Relaxed structures from a DFT study of a vacancy of Se beside a vacancy of Se across the layer in free-standing monolayer 1T-ZrSe2

They can include metastable forms and reference structures, such as a clean host or a free molecule. Learned potentials proposed many of the starting structures, and made any amorphous part.

A slab (Se70Zr36, charge -2), relaxed in r2SCAN+rVV10:
106
Lattice="22.7573 0 0 -11.3786 19.7084 0 0 0 19" pbc="T T F"
Se 18.829 4.458 7.845
Se 9.498 1.138 7.897
Se 13.27 1.128 7.898
Se 17.058 1.126 7.902
Se 7.602 4.398 7.95
Se 11.375 4.399 7.948
Se 15.147 4.404 7.947
Se 3.93 4.506 7.866
Se -1.928 7.657 7.902
Se 1.915 7.684 7.907
Se 5.766 7.702 7.902
Se 17.035 7.674 7.947
Se -3.824 10.937 7.898
Se 7.622 10.929 7.91
Se 15.153 10.942 7.948
Se -0.01 10.954 7.872
Se 3.819 10.953 7.883
Se 9.488 14.149 7.902
Se -5.719 14.199 7.896
Se -1.908 14.224 7.868
Se 1.895 14.235 7.865
Se 5.699 14.21 7.883
Se 13.267 14.21 7.949
Se 11.338 17.337 7.866
Se -3.79 17.517 7.893
Se 0.003 17.534 7.868
Se 3.784 17.525 7.871
Se 7.578 17.492 7.906
Se 5.652 1.079 7.98
Se 9.503 7.662 7.956
Se 13.269 7.668 7.969
Se 11.391 10.932 7.956
Se -7.59 17.559 7.98
Se 21.042 1.111 8.092
Se 0.077 4.215 8.092
Zr 20.556 3.461 9.34
Zr 1.91 9.922 9.445
Zr 0.012 13.151 9.442
Zr -5.61 16.303 9.448
Zr -1.859 16.402 9.436
Zr 1.892 16.407 9.442
Zr 5.638 16.378 9.445
Zr -3.649 19.7 9.448
Zr 5.824 3.325 9.542
Zr 9.531 3.307 9.543
Zr 13.239 3.295 9.532
Zr 2.186 3.787 9.5
Zr -0.033 6.706 9.458
Zr 3.919 6.789 9.501
Zr -1.902 9.907 9.457
Zr 5.723 9.914 9.501
Zr 9.49 9.85 9.542
Zr 17.041 9.881 9.532
Zr -3.766 13.113 9.467
Zr 3.785 13.144 9.459
Zr 7.552 13.08 9.5
Zr 15.176 13.086 9.543
Zr 9.356 16.205 9.5
Zr 13.307 16.287 9.542
Zr 11.089 19.207 9.5
Zr 0.036 19.698 9.467
Zr 3.744 19.686 9.456
Zr 7.451 19.668 9.458
Zr 16.924 3.294 9.551
Zr 7.637 6.615 9.556
Zr 11.383 6.586 9.558
Zr 15.133 6.592 9.563
Zr 18.884 6.69 9.551
Zr 13.263 9.842 9.558
Zr 11.365 13.072 9.555
Zr -7.28 19.532 9.66
Se 3.612 2.174 10.908
Se -9.559 18.778 10.908
Se 19.001 2.206 11.02
Se -1.892 5.435 11.02
Se 1.884 12.061 11.045
Se 0.005 15.326 11.03
Se 3.771 15.331 11.045
Se 15.156 2.147 11.103
Se 7.596 2.159 11.098
Se 11.384 2.157 11.102
Se 5.697 5.501 11.094
Se 9.491 5.469 11.129
Se 13.272 5.46 11.132
Se 17.065 5.476 11.106
Se 1.937 5.656 11.134
Se -3.764 8.794 11.103
Se 0.007 8.783 11.051
Se 3.787 8.845 11.099
Se 7.576 8.784 11.118
Se 11.38 8.759 11.135
Se 15.183 8.77 11.132
Se 9.456 12.04 11.118
Se 13.285 12.04 11.129
Se -5.658 12.056 11.102
Se -1.879 12.051 11.052
Se 5.653 12.065 11.091
Se -7.554 15.336 11.098
Se -3.76 15.32 11.052
Se 7.509 15.292 11.099
Se 11.36 15.309 11.094
Se 9.345 18.488 11.134
Se -1.872 18.59 11.052
Se 1.899 18.595 11.052
Se 5.672 18.596 11.051
Se -5.554 18.535 11.155

A slab (Se70Zr36), relaxed in r2SCAN+rVV10:
106
Lattice="22.7573 0 0 -11.3786 19.7084 0 0 0 19" pbc="T T F"
Se 20.624 1.231 7.579
Se 11.381 17.241 7.579
Se 7.499 17.466 7.787
Se 16.928 1.158 7.872
Se 18.791 4.52 7.862
Se 13.312 14.011 7.863
Se 9.469 14.077 7.873
Se 5.66 14.171 7.939
Se 3.726 17.521 7.939
Se 13.223 1.144 8.035
Se 0.008 10.93 8.038
Se 3.798 10.906 8.044
Se 7.605 10.875 8.035
Se -1.907 14.247 8.038
Se 1.871 14.217 7.993
Se -0.033 17.541 8.044
Se 9.492 1.145 8.124
Se 11.391 4.411 8.123
Se 15.122 4.433 8.059
Se -1.873 7.642 8.058
Se 1.952 7.616 8.103
Se 5.74 7.644 8.123
Se 9.518 7.656 8.123
Se 13.282 7.666 8.12
Se 17.049 7.685 8.083
Se -3.8 10.942 8.076
Se 11.402 10.876 8.059
Se 15.182 10.919 8.083
Se -5.695 14.262 8.058
Se -3.805 17.587 8.104
Se 5.771 1.201 8.199
Se 3.928 4.393 8.198
Se 7.657 4.418 8.191
Se 0.174 4.165 8.253
Se -7.683 17.773 8.254
Zr 10.87 19.412 8.754
Zr 20.565 3.425 9.233
Zr 13.251 16.093 9.234
Zr 9.357 16.254 9.312
Zr 7.379 19.68 9.311
Zr 5.625 16.384 9.444
Zr 7.53 13.088 9.529
Zr 3.723 19.682 9.53
Zr 16.927 3.283 9.577
Zr 0.006 6.581 9.615
Zr -1.874 9.871 9.607
Zr 1.9 9.866 9.622
Zr 11.309 13.014 9.578
Zr -3.765 13.146 9.608
Zr 0.005 13.139 9.602
Zr 3.766 13.129 9.564
Zr -5.675 16.419 9.616
Zr -1.883 16.417 9.623
Zr 1.876 16.402 9.564
Zr 7.761 0.017 9.746
Se 1.517 0.873 9.714
Zr 13.253 3.293 9.68
Zr 11.41 6.585 9.735
Zr 15.155 6.581 9.7
Zr -3.836 6.652 9.663
Zr 3.897 6.709 9.745
Zr 9.481 9.827 9.681
Zr 13.279 9.83 9.7
Zr -5.684 9.855 9.669
Zr 5.707 9.894 9.651
Zr -7.534 13.057 9.664
Zr 0.045 19.7 9.651
Zr 4.154 0.157 9.819
Zr 9.571 3.32 9.758
Zr 2.215 3.515 9.819
Zr 7.663 6.625 9.758
Zr 5.907 3.408 9.875
Se 9.554 18.652 10.75
Se 19.05 2.14 10.923
Se 11.38 15.424 10.924
Se 7.59 15.372 11.022
Se 5.731 18.592 11.022
Se -1.93 5.318 11.058
Se 3.81 15.336 11.104
Se -7.736 15.374 11.06
Se 15.209 2.131 11.184
Se 17.082 5.421 11.193
Se -0.005 8.72 11.189
Se -3.77 8.756 11.231
Se -1.898 12.04 11.192
Se 1.891 12.048 11.178
Se -5.678 12.061 11.231
Se 5.677 12.091 11.183
Se 9.452 12.102 11.184
Se 13.237 12.079 11.194
Se -3.827 15.34 11.19
Se 0.003 15.318 11.178
Se 1.933 18.575 11.183
Se 11.441 2.151 11.278
Se 1.907 5.528 11.339
Se 9.527 5.498 11.329
Se 13.303 5.458 11.283
Se 3.783 8.83 11.274
Se 7.586 8.829 11.278
Se 11.381 8.788 11.283
Se 15.188 8.766 11.258
Se -5.636 18.592 11.34
Se -1.838 18.566 11.274
Se 7.708 2.182 11.37
Se 3.978 2.294 11.421
Se 5.746 5.58 11.37

A slab (Se70Zr36), relaxed in HSE06:
106
Lattice="22.7534 0 0 -11.3767 19.705 0 0 0 19" pbc="T T F"
Se 20.62 1.224 7.596
Se 11.37 17.245 7.595
Se 7.49 17.461 7.793
Se 16.922 1.155 7.867
Se 18.776 4.52 7.856
Se 13.3 14.004 7.86
Se 9.461 14.079 7.87
Se 5.654 14.17 7.94
Se 3.721 17.518 7.94
Se 13.216 1.147 8.02
Se 15.114 4.435 8.044
Se 0.005 10.929 8.04
Se 3.792 10.906 8.039
Se 7.6 10.875 8.021
Se 11.396 10.875 8.047
Se -1.911 14.246 8.04
Se 1.866 14.216 7.997
Se -0.036 17.538 8.039
Se 9.491 1.147 8.106
Se 11.385 4.414 8.098
Se -1.874 7.639 8.06
Se 1.946 7.613 8.1
Se 5.738 7.648 8.106
Se 9.513 7.656 8.099
Se 13.276 7.668 8.108
Se 17.041 7.685 8.074
Se -3.803 10.943 8.074
Se 15.173 10.919 8.076
Se -5.7 14.265 8.063
Se -3.811 17.585 8.099
Se 5.773 1.205 8.181
Se 3.927 4.398 8.183
Se 7.66 4.425 8.165
Se 0.167 4.155 8.271
Se -7.694 17.771 8.269
Zr 10.862 19.408 8.781
Zr 20.539 3.427 9.234
Zr 13.235 16.077 9.238
Zr 9.342 16.249 9.319
Zr 7.366 19.674 9.317
Zr 7.524 13.083 9.524
Zr 5.621 16.384 9.451
Zr 3.715 19.682 9.523
Zr 16.907 3.275 9.564
Zr 0.009 6.577 9.615
Zr -1.874 9.868 9.6
Zr 1.905 9.864 9.617
Zr 5.707 9.895 9.638
Zr 11.289 13.007 9.568
Zr -3.767 13.147 9.602
Zr 0.008 13.143 9.602
Zr 3.768 13.129 9.564
Zr -5.676 16.426 9.615
Zr -1.883 16.426 9.616
Zr 1.877 16.406 9.564
Zr 0.046 19.702 9.637
Zr 7.765 0.029 9.731
Se 1.519 0.88 9.739
Zr 9.571 3.321 9.733
Zr 13.241 3.291 9.659
Zr 7.66 6.63 9.734
Zr 11.399 6.583 9.712
Zr 15.14 6.574 9.686
Zr 3.907 6.712 9.73
Zr 18.907 6.651 9.651
Zr 9.469 9.824 9.66
Zr 13.262 9.826 9.688
Zr 17.061 9.852 9.657
Zr 15.211 13.051 9.656
Zr 4.164 0.171 9.811
Zr 5.917 3.417 9.843
Zr 2.23 3.522 9.815
Se 9.538 18.645 10.763
Se 19.03 2.145 10.921
Se 11.371 15.412 10.924
Se -1.943 5.321 11.049
Se 7.577 15.365 11.023
Se 5.719 18.587 11.021
Se 3.803 15.334 11.104
Se -7.741 15.365 11.052
Se 15.196 2.132 11.173
Se 17.069 5.421 11.174
Se -0.009 8.718 11.181
Se -3.777 8.755 11.215
Se 15.178 8.764 11.24
Se -1.903 12.039 11.181
Se 1.886 12.045 11.171
Se -5.684 12.058 11.217
Se 5.67 12.09 11.177
Se 9.442 12.096 11.175
Se 13.227 12.074 11.178
Se -3.832 15.34 11.181
Se -0.003 15.317 11.171
Se 1.928 18.573 11.177
Se 7.709 2.189 11.35
Se 11.437 2.152 11.259
Se 1.912 5.531 11.331
Se 9.523 5.499 11.302
Se 13.292 5.459 11.263
Se 5.75 5.583 11.35
Se 3.781 8.83 11.261
Se 7.58 8.83 11.26
Se 11.372 8.784 11.264
Se -5.632 18.599 11.329
Se -1.839 18.566 11.261
Se 3.993 2.304 11.405

A slab (Se70Zr36, charge +2, net moment 2 μB), relaxed in HSE06:
106
Lattice="22.7534 0 0 -11.3767 19.705 0 0 0 19" pbc="T T F"
Se 18.806 4.47 7.795
Se -0.005 10.937 7.848
Se 1.906 14.226 7.843
Se 3.799 17.526 7.846
Se 9.48 1.133 7.935
Se 13.26 1.133 7.912
Se 17.049 1.137 7.87
Se 3.844 4.38 7.939
Se 1.923 7.643 7.891
Se -1.939 7.657 7.873
Se 5.726 7.652 7.944
Se -3.831 10.939 7.914
Se 3.823 10.932 7.887
Se 7.613 10.931 7.944
Se -5.721 14.213 7.935
Se -1.908 14.22 7.875
Se 5.717 14.212 7.886
Se 9.51 14.204 7.943
Se -3.796 17.518 7.923
Se 0.004 17.532 7.874
Se 7.615 17.502 7.887
Se 11.403 17.465 7.929
Se 20.992 1.118 7.978
Se 0.053 4.249 7.988
Se 7.562 4.373 8.018
Se 11.353 4.403 7.984
Se 15.127 4.415 7.957
Se 9.475 7.661 8.015
Se 13.247 7.679 8.003
Se 17.014 7.682 7.958
Se 11.376 10.954 8.015
Se 15.137 10.956 7.984
Se 13.267 14.253 8.017
Se 5.635 1.059 8.059
Se -7.578 17.58 8.058
Zr 20.574 3.449 9.231
Zr 18.892 0.009 9.382
Zr -0.041 6.625 9.387
Zr -1.889 9.878 9.428
Zr 1.893 9.877 9.408
Zr 0.019 13.14 9.413
Zr 3.789 13.139 9.421
Zr -1.857 16.399 9.429
Zr 1.904 16.404 9.412
Zr 5.667 16.413 9.407
Zr 3.774 19.687 9.425
Zr 13.231 3.298 9.532
Zr 16.937 3.298 9.515
Zr 2.058 3.563 9.511
Zr 3.863 6.689 9.502
Zr 18.886 6.673 9.517
Zr 5.708 9.886 9.5
Zr 17.033 9.883 9.533
Zr -3.759 13.107 9.467
Zr 7.566 13.104 9.499
Zr -5.613 16.316 9.483
Zr 9.412 16.3 9.499
Zr 11.217 19.426 9.491
Zr -3.664 19.692 9.483
Zr 0.043 19.692 9.465
Zr 5.759 3.277 9.618
Zr 9.5 3.303 9.573
Zr 7.608 6.578 9.592
Zr 11.371 6.586 9.586
Zr 15.131 6.591 9.569
Zr 13.255 9.85 9.586
Zr 9.485 9.851 9.578
Zr 11.381 13.113 9.591
Zr 15.162 13.111 9.573
Zr -9.437 16.365 9.614
Zr -7.3 19.542 9.771
Se 19.014 2.226 10.941
Se -1.902 5.41 10.943
Se 3.66 2.167 11.024
Se 0.007 8.737 10.983
Se -1.863 12.034 11.015
Se 1.898 12.036 10.984
Se -3.74 15.308 11.042
Se 0.027 15.312 10.995
Se 3.799 15.329 10.983
Se -1.854 18.575 11.041
Se 1.92 18.587 11.013
Se 5.711 18.617 10.98
Se -9.532 18.74 11.015
Se 7.602 2.148 11.129
Se 11.39 2.151 11.085
Se 15.17 2.152 11.064
Se 1.872 5.525 11.072
Se 5.66 5.488 11.112
Se 13.27 5.458 11.123
Se 17.069 5.471 11.075
Se -3.758 8.776 11.066
Se 3.765 8.786 11.057
Se 7.557 8.777 11.113
Se 15.181 8.769 11.124
Se -5.648 12.05 11.086
Se 5.661 12.059 11.054
Se 9.45 12.057 11.112
Se -7.54 15.332 11.129
Se 7.548 15.338 11.056
Se 11.35 15.346 11.11
Se 9.429 18.61 11.062
Se 9.475 5.464 11.152
Se 11.368 8.763 11.156
Se 13.279 12.052 11.151
Se -5.531 18.52 11.205

A slab (Se70Zr36, charge +1, net moment 1 μB), relaxed in HSE06:
106
Lattice="22.7534 0 0 -11.3767 19.705 0 0 0 19" pbc="T T F"
Se 1.899 14.23 7.847
Se 9.497 1.145 7.907
Se 13.266 1.136 7.915
Se 17.066 1.123 7.911
Se 3.937 4.526 7.87
Se 18.828 4.456 7.851
Se -1.922 7.649 7.908
Se 1.914 7.685 7.913
Se 5.783 7.703 7.903
Se -3.832 10.933 7.914
Se -0.01 10.946 7.855
Se 7.636 10.919 7.903
Se 3.82 10.954 7.882
Se 9.494 14.13 7.905
Se -5.724 14.192 7.908
Se -1.916 14.221 7.864
Se 5.697 14.206 7.884
Se 11.322 17.316 7.874
Se -3.8 17.52 7.887
Se -0.001 17.538 7.865
Se 3.79 17.524 7.857
Se 7.576 17.49 7.917
Se 5.651 1.079 7.998
Se 7.604 4.397 7.97
Se 11.373 4.399 7.965
Se 15.145 4.405 7.978
Se 9.51 7.657 7.983
Se 13.273 7.663 7.999
Se 17.03 7.671 7.977
Se 11.397 10.925 7.985
Se 15.149 10.94 7.966
Se 13.267 14.205 7.973
Se -7.59 17.553 7.999
Se 21.052 1.111 8.13
Se 0.081 4.205 8.126
Zr 20.544 3.466 9.348
Zr -1.894 9.904 9.439
Zr 1.917 9.919 9.429
Zr 0.018 13.15 9.412
Zr 3.792 13.137 9.443
Zr -5.616 16.3 9.438
Zr -1.861 16.401 9.41
Zr 1.894 16.4 9.413
Zr 5.642 16.37 9.433
Zr -3.652 19.703 9.437
Zr 3.75 19.677 9.441
Zr 5.819 3.328 9.546
Zr 13.235 3.3 9.543
Zr 2.207 3.818 9.505
Zr -0.025 6.701 9.459
Zr 3.936 6.82 9.496
Zr 5.732 9.926 9.496
Zr 9.483 9.851 9.549
Zr 17.033 9.877 9.543
Zr -3.763 13.11 9.457
Zr 7.544 13.063 9.498
Zr 9.335 16.171 9.501
Zr 13.301 16.285 9.549
Zr 11.072 19.168 9.509
Zr 0.038 19.693 9.457
Zr 7.459 19.66 9.463
Zr 9.525 3.316 9.561
Zr 16.923 3.286 9.562
Zr 7.631 6.618 9.561
Zr 11.38 6.591 9.58
Zr 15.135 6.588 9.585
Zr -3.866 6.692 9.561
Zr 13.255 9.839 9.581
Zr 11.357 13.072 9.564
Zr 15.164 13.081 9.562
Zr -7.274 19.525 9.67
Se 3.603 2.173 10.887
Se -9.56 18.78 10.891
Se 18.991 2.203 11.01
Se -1.892 5.443 11.009
Se 0.008 8.786 11.028
Se -1.875 12.052 11.024
Se 1.877 12.065 11.008
Se -3.758 15.318 11.021
Se 0 15.326 11
Se 3.762 15.33 11.01
Se -1.873 18.585 11.02
Se 1.898 18.587 11.025
Se 5.668 18.59 11.031
Se 11.383 2.147 11.084
Se 15.154 2.14 11.101
Se 7.586 2.16 11.098
Se 5.7 5.505 11.082
Se 9.482 5.469 11.135
Se 13.273 5.455 11.133
Se 17.067 5.473 11.106
Se 1.955 5.681 11.129
Se -3.756 8.795 11.1
Se 7.576 8.784 11.109
Se 15.186 8.767 11.133
Se 3.779 8.859 11.094
Se 9.453 12.036 11.111
Se 13.278 12.042 11.137
Se -5.647 12.057 11.084
Se 5.637 12.071 11.084
Se -7.557 15.338 11.101
Se 7.49 15.286 11.097
Se 11.356 15.299 11.086
Se 9.331 18.455 11.133
Se 11.374 8.759 11.153
Se -5.549 18.53 11.152

A slab (Se70Zr36, charge +1, net moment 1 μB), relaxed in HSE06:
106
Lattice="22.7534 0 0 -11.3767 19.705 0 0 0 19" pbc="T T F"
Se 18.813 4.465 7.8
Se 9.482 1.131 7.932
Se 13.264 1.131 7.918
Se 17.05 1.129 7.88
Se 3.854 4.392 7.925
Se -1.932 7.66 7.88
Se 1.926 7.655 7.89
Se 5.735 7.656 7.93
Se -3.827 10.938 7.918
Se 0.001 10.94 7.862
Se 3.823 10.938 7.89
Se 7.618 10.929 7.926
Se -5.718 14.213 7.932
Se -1.904 14.221 7.882
Se 1.908 14.225 7.858
Se 5.712 14.211 7.89
Se 9.511 14.196 7.929
Se -3.795 17.518 7.923
Se 0.006 17.529 7.883
Se 3.799 17.52 7.862
Se 7.607 17.495 7.89
Se 11.396 17.456 7.924
Se 20.989 1.109 7.985
Se 0.055 4.259 7.985
Se 7.57 4.374 8.005
Se 11.359 4.399 7.978
Se 15.134 4.41 7.96
Se 9.482 7.659 7.996
Se 13.255 7.674 7.995
Se 17.022 7.679 7.96
Se 11.382 10.95 7.996
Se 15.143 10.954 7.977
Se 13.27 14.248 8.004
Se 5.632 1.061 8.053
Se -7.582 17.582 8.053
Zr 20.585 3.442 9.234
Zr -0.025 6.634 9.397
Zr -1.88 9.881 9.435
Zr 1.912 9.88 9.428
Zr 0.027 13.138 9.428
Zr 3.801 13.132 9.444
Zr -1.857 16.399 9.434
Zr 1.909 16.397 9.428
Zr 5.673 16.395 9.427
Zr 3.776 19.678 9.435
Zr 7.515 19.695 9.397
Zr 13.232 3.299 9.535
Zr 16.944 3.291 9.522
Zr 2.068 3.583 9.501
Zr 3.872 6.707 9.501
Zr 18.895 6.671 9.522
Zr 5.713 9.895 9.501
Zr 17.033 9.882 9.534
Zr -3.759 13.109 9.468
Zr 7.561 13.096 9.501
Zr -5.622 16.32 9.478
Zr 9.401 16.284 9.5
Zr 11.204 19.407 9.499
Zr -3.67 19.699 9.478
Zr 0.042 19.692 9.468
Zr 5.758 3.295 9.604
Zr 9.497 3.313 9.566
Zr 7.6 6.595 9.574
Zr 11.364 6.593 9.574
Zr 15.131 6.591 9.568
Zr 9.472 9.858 9.558
Zr 13.246 9.852 9.574
Zr 11.362 13.111 9.574
Zr 15.153 13.11 9.566
Zr 13.299 16.357 9.602
Zr -7.312 19.549 9.765
Se 19.018 2.225 10.946
Se -1.897 5.408 10.947
Se 3.661 2.177 11.015
Se 0.003 8.742 10.997
Se -1.87 12.037 11.024
Se 1.892 12.041 11.006
Se -3.748 15.312 11.041
Se 0.018 15.316 11.007
Se 3.792 15.332 11.006
Se -1.861 18.581 11.041
Se 1.915 18.591 11.025
Se 5.704 18.617 10.996
Se -9.535 18.733 11.014
Se 7.599 2.157 11.121
Se 11.386 2.155 11.084
Se 15.169 2.155 11.07
Se 1.877 5.534 11.077
Se 5.666 5.495 11.111
Se 9.474 5.471 11.14
Se 13.268 5.462 11.119
Se 17.069 5.472 11.077
Se -3.762 8.777 11.07
Se 3.762 8.795 11.072
Se 7.561 8.779 11.112
Se 11.365 8.765 11.145
Se 15.178 8.77 11.119
Se -5.653 12.053 11.084
Se 5.656 12.062 11.076
Se 9.451 12.053 11.112
Se 13.273 12.051 11.14
Se -7.549 15.332 11.12
Se 7.538 15.335 11.072
Se 11.348 15.336 11.11
Se 9.419 18.598 11.076
Se -5.541 18.526 11.2

A slab (Se70Zr36, net moment 4 μB), relaxed in HSE06:
106
Lattice="22.7534 0 0 -11.3767 19.705 0 0 0 19" pbc="T T F"
Se 18.814 4.465 7.803
Se 9.482 1.128 7.93
Se 13.263 1.129 7.909
Se 17.047 1.129 7.878
Se 3.848 4.389 7.925
Se 15.132 4.412 7.942
Se -1.935 7.663 7.879
Se 1.923 7.652 7.886
Se 5.73 7.658 7.933
Se 17.018 7.68 7.942
Se -3.826 10.94 7.91
Se -0.005 10.941 7.868
Se 3.821 10.937 7.888
Se 7.614 10.931 7.931
Se -5.716 14.214 7.931
Se -1.903 14.22 7.884
Se 1.903 14.228 7.864
Se 5.713 14.212 7.888
Se 9.507 14.199 7.934
Se -3.791 17.515 7.929
Se 0.007 17.528 7.883
Se 3.796 17.524 7.868
Se 7.609 17.499 7.887
Se 11.398 17.461 7.924
Se 5.642 1.061 8.041
Se 20.992 1.117 7.99
Se 0.048 4.253 7.989
Se 7.569 4.376 7.996
Se 11.356 4.4 7.966
Se 9.477 7.66 7.985
Se 13.25 7.677 7.984
Se 11.379 10.953 7.985
Se 15.141 10.955 7.967
Se 13.268 14.247 7.997
Se -7.578 17.573 8.042
Zr 20.579 3.446 9.252
Zr -0.032 6.634 9.402
Zr -1.891 9.878 9.442
Zr 1.902 9.878 9.426
Zr 0.021 13.138 9.435
Zr 3.794 13.137 9.442
Zr -1.857 16.399 9.446
Zr 1.907 16.404 9.435
Zr 5.671 16.404 9.427
Zr 3.774 19.689 9.442
Zr 7.513 19.702 9.403
Zr 13.231 3.297 9.523
Zr 16.939 3.297 9.512
Zr 2.063 3.573 9.5
Zr 3.867 6.696 9.499
Zr 18.887 6.673 9.513
Zr 5.71 9.888 9.499
Zr 17.033 9.883 9.524
Zr -3.76 13.106 9.475
Zr 7.565 13.102 9.499
Zr -5.614 16.317 9.487
Zr 9.408 16.293 9.501
Zr 11.211 19.416 9.499
Zr -3.665 19.694 9.486
Zr 0.044 19.694 9.474
Zr 5.762 3.289 9.597
Zr 9.501 3.302 9.556
Zr 7.604 6.586 9.571
Zr 11.368 6.586 9.563
Zr 15.13 6.591 9.552
Zr 9.48 9.853 9.555
Zr 13.253 9.852 9.563
Zr 11.372 13.111 9.572
Zr 15.164 13.111 9.557
Zr 13.306 16.356 9.598
Zr -7.304 19.544 9.749
Se 3.659 2.168 11.01
Se 19.008 2.223 10.958
Se -1.901 5.418 10.958
Se 0.006 8.743 11.003
Se -1.867 12.034 11.032
Se 1.896 12.037 11.013
Se 0.024 15.313 11.014
Se 3.797 15.33 11.013
Se 1.918 18.59 11.032
Se 5.705 18.614 11.003
Se -9.528 18.737 11.01
Se 7.604 2.156 11.12
Se 11.387 2.156 11.089
Se 15.168 2.157 11.068
Se 1.877 5.528 11.074
Se 5.666 5.491 11.112
Se 9.479 5.466 11.13
Se 13.267 5.462 11.115
Se 17.064 5.475 11.069
Se -3.764 8.776 11.068
Se 3.768 8.791 11.065
Se 7.561 8.778 11.11
Se 11.371 8.761 11.134
Se 15.177 8.769 11.115
Se -5.654 12.05 11.089
Se 13.279 12.048 11.131
Se 5.66 12.059 11.067
Se 9.453 12.053 11.11
Se -7.545 15.327 11.121
Se -3.744 15.31 11.056
Se 7.544 15.331 11.066
Se 11.351 15.337 11.113
Se -1.858 18.578 11.056
Se 9.425 18.601 11.075
Se -5.539 18.525 11.197

A slab (Se70Zr36), relaxed in HSE06:
106
Lattice="22.7534 0 0 -11.3767 19.705 0 0 0 19" pbc="T T F"
Se 11.321 17.305 7.848
Se 9.498 1.144 7.899
Se 13.269 1.135 7.916
Se 17.065 1.121 7.908
Se 3.943 4.53 7.871
Se 18.829 4.456 7.857
Se -1.915 7.65 7.917
Se 1.918 7.69 7.925
Se 5.78 7.704 7.9
Se -3.827 10.929 7.918
Se 0 10.946 7.872
Se 7.632 10.917 7.9
Se 3.821 10.95 7.89
Se 9.49 14.126 7.887
Se -5.72 14.192 7.895
Se -1.909 14.219 7.869
Se 1.901 14.228 7.853
Se 5.698 14.202 7.883
Se -3.794 17.518 7.886
Se 0.003 17.534 7.869
Se 3.791 17.517 7.865
Se 7.569 17.483 7.908
Se 5.654 1.083 7.99
Se 7.607 4.4 7.964
Se 11.377 4.398 7.964
Se 15.15 4.402 7.981
Se 9.511 7.657 7.975
Se 13.278 7.659 7.992
Se 17.036 7.667 7.982
Se 11.396 10.919 7.97
Se 15.154 10.934 7.961
Se 13.267 14.196 7.951
Se -7.587 17.554 7.984
Se 21.042 1.109 8.115
Se 0.087 4.212 8.133
Zr 20.549 3.462 9.345
Zr 7.725 0.004 9.433
Zr -1.884 9.905 9.449
Zr 0.026 13.148 9.428
Zr -5.621 16.296 9.43
Zr -1.863 16.402 9.412
Zr 1.9 16.393 9.426
Zr 5.647 16.361 9.443
Zr 3.754 19.669 9.443
Zr 5.815 3.341 9.539
Zr 13.233 3.299 9.544
Zr 2.21 3.828 9.514
Zr -0.013 6.708 9.478
Zr 3.935 6.816 9.51
Zr 1.928 9.919 9.454
Zr 5.728 9.922 9.502
Zr 9.472 9.857 9.542
Zr 17.032 9.88 9.544
Zr -3.758 13.109 9.455
Zr 3.801 13.132 9.456
Zr 7.545 13.068 9.495
Zr 11.345 13.07 9.544
Zr 15.157 13.084 9.55
Zr 9.338 16.173 9.489
Zr 13.286 16.281 9.522
Zr 11.063 19.161 9.487
Zr 7.458 19.648 9.461
Zr 0.041 19.69 9.456
Zr 9.519 3.321 9.557
Zr 16.925 3.28 9.567
Zr 7.626 6.629 9.555
Zr 11.373 6.596 9.573
Zr 15.136 6.588 9.587
Zr -3.86 6.693 9.571
Zr 13.247 9.841 9.57
Zr -7.276 19.526 9.657
Se 3.607 2.175 10.886
Se -9.568 18.777 10.868
Se 18.996 2.201 11.011
Se -1.894 5.435 11.017
Se 0.007 8.794 11.048
Se -1.881 12.056 11.038
Se 1.877 12.07 11.028
Se -3.763 15.322 11.017
Se -0.004 15.33 11.007
Se 3.762 15.332 11.024
Se -1.876 18.587 11.019
Se 1.895 18.591 11.035
Se 5.666 18.588 11.036
Se 11.381 2.149 11.083
Se 15.152 2.14 11.101
Se 7.585 2.163 11.092
Se 5.704 5.507 11.091
Se 9.481 5.473 11.134
Se 13.269 5.456 11.13
Se 17.066 5.472 11.115
Se -3.76 8.798 11.105
Se 7.575 8.788 11.115
Se 11.371 8.762 11.145
Se 15.181 8.77 11.13
Se 3.784 8.864 11.112
Se 9.451 12.039 11.108
Se 13.273 12.044 11.127
Se -5.654 12.06 11.081
Se 5.641 12.072 11.097
Se -7.566 15.339 11.082
Se 7.492 15.284 11.099
Se 11.354 15.299 11.075
Se -5.556 18.533 11.145
Se 9.33 18.458 11.129
Se 1.952 5.685 11.152
